Relaxed surfaces of Mn2FePt5 (P4/mmm)

Miller indices refer to the conventional cell with roughly a = 3.9 Å, c = 7.6 Å. A slab's termination, or an adsorbate's site, needn't be the most stable one. Unless it was free, the lattice is the bulk crystal's, which may come from another functional.

A (112) slab with O added as an adsorbate (4 Fe, 8 Mn, 1 O and 20 Pt atoms, net moment 18.9 μB), relaxed in RPBE with the first 16 atoms held:
33
Lattice="5.6065 0 0 0 9.5215 0 0 0 21.1967" pbc="T T F"
Mn 2.803 7.896 5.821
Pt 1.42 0.696 5.954
Pt 4.187 0.696 5.954
Mn 0 3.128 5.99
Pt 2.803 3.11 5.963
Pt 1.404 5.608 5.998
Pt 4.202 5.608 5.998
Fe 0 7.89 5.999
Pt 1.41 8.493 8.137
Pt 4.197 8.493 8.137
Mn 2.803 1.471 8.188
Mn 0 6.197 8.163
Fe 2.803 6.196 8.191
Pt 0 1.445 8.253
Pt 1.407 3.913 8.312
Pt 4.2 3.913 8.312
Pt 4.207 6.848 10.4
Pt 1.398 6.86 10.366
Pt 2.795 9.33 10.421
Mn 2.807 4.567 10.518
Fe 5.604 4.566 10.483
Mn 0.01 9.305 10.483
Pt 1.395 2.299 10.604
Pt 4.202 2.274 10.552
Pt 1.387 5.168 12.647
Pt 1.402 0.541 12.73
Pt 4.235 0.479 12.687
Pt 4.197 5.279 12.686
Mn 2.806 7.645 12.706
Pt 0.05 7.665 12.718
Fe 2.813 2.845 12.811
Mn 5.599 2.835 12.926
O 4.154 3.507 13.94

A (112) slab (4 Fe, 8 Mn and 20 Pt atoms, net moment 19.2 μB), relaxed in RPBE with the first 16 atoms held:
32
Lattice="5.6065 0 0 0 9.5215 0 0 0 21.1967" pbc="T T F"
Mn 2.803 7.896 5.821
Pt 1.42 0.696 5.954
Pt 4.187 0.696 5.954
Mn 0 3.128 5.99
Pt 2.803 3.11 5.963
Pt 1.404 5.608 5.998
Pt 4.202 5.608 5.998
Fe 0 7.89 5.999
Pt 1.41 8.493 8.137
Pt 4.197 8.493 8.137
Mn 2.803 1.471 8.188
Mn 0 6.197 8.163
Fe 2.803 6.196 8.191
Pt 0 1.445 8.253
Pt 1.407 3.913 8.312
Pt 4.2 3.913 8.312
Pt 1.396 6.871 10.382
Pt 4.208 6.871 10.382
Pt 2.804 9.339 10.441
Fe 0.001 4.589 10.506
Mn 2.803 4.586 10.538
Mn 0.001 9.31 10.507
Pt 1.394 2.291 10.555
Pt 4.213 2.292 10.555
Pt 1.386 0.564 12.737
Pt 4.222 0.565 12.736
Fe 2.804 2.895 12.692
Pt 1.4 5.174 12.698
Pt 4.209 5.174 12.697
Mn 2.799 7.65 12.705
Pt 5.604 7.673 12.733
Mn 0.002 2.886 12.868
